Relaxed point defects in HfScCuAl3 (R-3m)

Each is one defect in a periodic cell, named by the atoms that it adds and removes. Nearby atoms may have rearranged, and its site needn't be the most stable one. Unless it was free, the lattice is the bulk crystal's, which may come from another functional.

One Sc vacancy (Al24Cu8Hf8Sc7, net moment 3.1 μB), relaxed in r2SCAN:
47
Lattice="-5.2854 -3.0515 8.291 0 6.103 8.291 -5.2854 3.0515 -8.291" pbc="T T T"
Cu -5.285 3.052 -8.278
Al -6.591 2.298 -6.154
Al -3.98 2.298 -6.154
Al -5.285 4.559 -6.154
Hf -5.285 3.052 -3.52
Sc -7.811 1.593 0.478
Sc -2.759 1.593 0.478
Sc -5.285 5.968 0.478
Al -6.604 -0.748 2.111
Al -3.967 -0.748 2.111
Al -5.285 1.517 2.144
Al -9.235 3.809 2.111
Al -6.615 3.819 2.144
Al -3.956 3.819 2.144
Al -1.336 3.809 2.111
Al -7.916 6.093 2.111
Al -2.655 6.093 2.111
Hf -7.93 1.525 3.614
Hf -2.641 1.525 3.614
Hf -5.285 6.105 3.614
Cu -5.285 3.052 4.157
Hf -5.285 -0.012 4.667
Hf -7.938 4.583 4.667
Hf -2.632 4.583 4.667
Al -7.907 0.018 6.156
Al -2.664 0.018 6.156
Al -9.223 2.298 6.156
Al -6.61 2.287 6.16
Al -3.96 2.287 6.16
Al -1.348 2.298 6.156
Al -5.285 4.581 6.16
Al -6.601 6.838 6.156
Al -3.969 6.838 6.156
Sc -5.285 -0.014 7.772
Sc -7.94 4.584 7.772
Sc -2.631 4.584 7.772
Cu -7.858 1.566 8.286
Cu -2.712 1.566 8.286
Cu -5.285 6.022 8.286
Sc -5.285 3.052 8.809
Hf -5.285 3.052 11.907
Cu -5.285 0.02 12.433
Cu -7.911 4.567 12.433
Cu -2.66 4.567 12.433
Al -5.285 1.529 14.483
Al -6.604 3.813 14.483
Al -3.967 3.813 14.483

One Hf vacancy (Al24Cu8Hf7Sc8, net moment 3.3 μB), relaxed in r2SCAN:
47
Lattice="-5.2854 -3.0515 8.291 0 6.103 8.291 -5.2854 3.0515 -8.291" pbc="T T T"
Al -6.602 2.292 -6.197
Al -3.969 2.292 -6.197
Al -5.285 4.571 -6.197
Sc -5.285 3.052 -0.687
Sc -7.923 1.528 0.527
Sc -2.647 1.528 0.527
Sc -5.285 6.098 0.527
Al -6.603 -0.753 2.126
Al -3.968 -0.753 2.126
Al -5.285 1.522 2.105
Al -9.239 3.813 2.126
Al -6.61 3.816 2.105
Al -3.961 3.816 2.105
Al -1.332 3.813 2.126
Al -7.921 6.095 2.126
Al -2.65 6.095 2.126
Hf -7.986 1.492 3.647
Hf -2.585 1.492 3.647
Hf -5.285 6.17 3.647
Cu -5.285 3.052 4.126
Hf -5.285 0 4.671
Hf -7.928 4.577 4.671
Hf -2.642 4.577 4.671
Al -7.891 0.002 6.197
Al -2.68 0.002 6.197
Al -9.229 2.319 6.197
Al -6.615 2.284 6.154
Al -3.956 2.284 6.154
Al -1.342 2.319 6.197
Al -5.285 4.586 6.154
Al -6.623 6.833 6.197
Al -3.948 6.833 6.197
Sc -5.285 0.026 7.776
Sc -7.906 4.564 7.776
Sc -2.665 4.564 7.776
Cu -7.922 1.529 8.296
Cu -2.649 1.529 8.296
Cu -5.285 6.096 8.296
Sc -5.285 3.052 8.82
Hf -5.285 3.052 11.906
Cu -5.285 0.029 12.441
Cu -7.903 4.563 12.441
Cu -2.667 4.563 12.441
Al -5.285 1.541 14.469
Al -6.593 3.807 14.469
Al -3.978 3.807 14.469
Cu -5.285 3.052 16.57

One Cu vacancy (Al24Cu7Hf8Sc8, net moment 6.6 μB), relaxed in r2SCAN:
47
Lattice="-5.2854 -3.0515 8.291 0 6.103 8.291 -5.2854 3.0515 -8.291" pbc="T T T"
Al -6.6 2.292 -6.175
Al -3.97 2.292 -6.175
Al -5.285 4.57 -6.175
Cu -2.643 1.526 -4.145
Hf -5.285 3.052 -3.622
Sc -5.285 3.052 -0.484
Cu -5.285 0 0
Cu 0 0 0
Cu -2.643 4.577 0
Sc -7.923 1.529 0.533
Sc -2.648 1.529 0.533
Sc -5.285 6.097 0.533
Al -6.597 -0.766 2.11
Al -3.974 -0.766 2.11
Al -9.247 3.825 2.11
Al -1.324 3.825 2.11
Al -7.936 6.096 2.11
Al -2.635 6.096 2.11
Al -5.285 1.516 2.185
Al -6.616 3.819 2.185
Al -3.955 3.819 2.185
Hf -7.964 1.505 3.61
Hf -2.607 1.505 3.61
Hf -5.285 6.145 3.61
Cu -2.643 -1.526 4.145
Cu 0 3.052 4.145
Hf -5.285 -0.042 4.681
Hf -7.964 4.598 4.681
Hf -2.607 4.598 4.681
Al -6.616 2.284 6.105
Al -3.955 2.284 6.105
Al -5.285 4.587 6.105
Al -7.936 0.007 6.181
Al -2.635 0.007 6.181
Al -9.247 2.278 6.181
Al -1.324 2.278 6.181
Al -6.597 6.869 6.181
Al -3.974 6.869 6.181
Sc -5.285 0.006 7.758
Sc -7.923 4.574 7.758
Sc -2.648 4.574 7.758
Cu -2.643 1.526 8.291
Sc -5.285 3.052 8.775
Hf -5.285 3.052 11.913
Al -5.285 1.533 14.466
Al -6.6 3.811 14.466
Al -3.97 3.811 14.466

One Al vacancy (Al23Cu8Hf8Sc8, net moment 5.8 μB), relaxed in r2SCAN:
47
Lattice="-5.2854 -3.0515 8.291 0 6.103 8.291 -5.2854 3.0515 -8.291" pbc="T T T"
Al -6.6 2.292 -6.187
Al -3.972 2.288 -6.176
Al -5.283 4.562 -6.165
Hf -5.312 3.017 -3.632
Al -2.73 3.136 -2.1
Al -6.548 5.316 -2.14
Sc -5.314 3.003 -0.517
Cu -5.29 0.003 0.002
Cu -7.918 4.575 -0.008
Sc -7.936 1.531 0.529
Sc -2.643 1.549 0.511
Sc -5.256 6.086 0.504
Al -6.599 -0.756 2.127
Al -3.973 -0.758 2.116
Al -5.287 1.516 2.127
Al -9.235 3.82 2.126
Al -6.61 3.821 2.115
Al -3.951 3.815 2.117
Al -7.928 6.096 2.104
Al -2.636 6.091 2.117
Al -1.315 3.811 2.157
Hf -7.938 1.531 3.623
Hf -2.636 1.525 3.62
Hf -5.284 6.102 3.607
Cu -7.928 -1.515 4.152
Cu -10.523 3.024 4.159
Cu -5.295 3.046 4.152
Hf -5.306 0.012 4.674
Hf -7.911 4.618 4.659
Hf -2.649 4.581 4.672
Al -2.655 0.014 6.17
Al -6.723 2.322 6.191
Al -3.962 2.286 6.169
Al -10.521 4.539 6.151
Al -5.282 4.585 6.167
Al -6.602 6.863 6.169
Al -3.968 6.859 6.167
Sc -5.285 0 7.779
Sc -7.901 4.626 7.774
Sc -2.619 4.564 7.761
Cu -7.85 1.481 8.342
Cu -10.564 6.095 8.283
Sc -5.306 3.04 8.802
Hf -5.281 3.047 11.911
Cu -2.643 4.578 12.431
Al -6.604 3.814 14.46
Al -3.983 3.818 14.461
